Relaxed structures: BaPbZr2O6

In BaPbZr2O6, every Pb atom was replaced by Ca, Sr or Sn. Each began in the structure of BaPbZr2O6, and the atoms and the lattice relaxed within its symmetry.

BaPbZr2O6 (Imm2), relaxed in r2SCAN:
{"group": "Imm2", "cell": {"a": 5.921, "b": 8.336, "c": 5.991}, "sites": [["Ba", "2a", 0, 0, 0.0035], ["O", "2a", 0, 0, 0.4529], ["O", "2b", 0, 0.5, 0.4779], ["O", "8e", 0.2425, 0.2686, 0.227], ["Pb", "2b", 0, 0.5, 0.0667], ["Zr", "4d", 0, 0.246, 0.4995]]}

BaCaZr2O6 (Imm2), relaxed in r2SCAN:
{"group": "Imm2", "cell": {"a": 5.873, "b": 8.176, "c": 5.823}, "sites": [["Ba", "2a", 0, 0, 0.9888], ["Ca", "2b", 0, 0.5, 0.0168], ["O", "2a", 0, 0, 0.4326], ["O", "2b", 0, 0.5, 0.5984], ["O", "8e", 0.2332, 0.2955, 0.2216], ["Zr", "4d", 0, 0.2506, 0.4926]]}

BaSnZr2O6 (Imm2), relaxed in PBEsol:
{"group": "Imm2", "cell": {"a": 5.884, "b": 8.226, "c": 5.998}, "sites": [["Ba", "2a", 0, 0, 0.0041], ["O", "2a", 0, 0, 0.4352], ["O", "2b", 0, 0.5, 0.4712], ["O", "8e", 0.2407, 0.2772, 0.2251], ["Sn", "2b", 0, 0.5, 0.0923], ["Zr", "4d", 0, 0.2429, 0.5024]]}
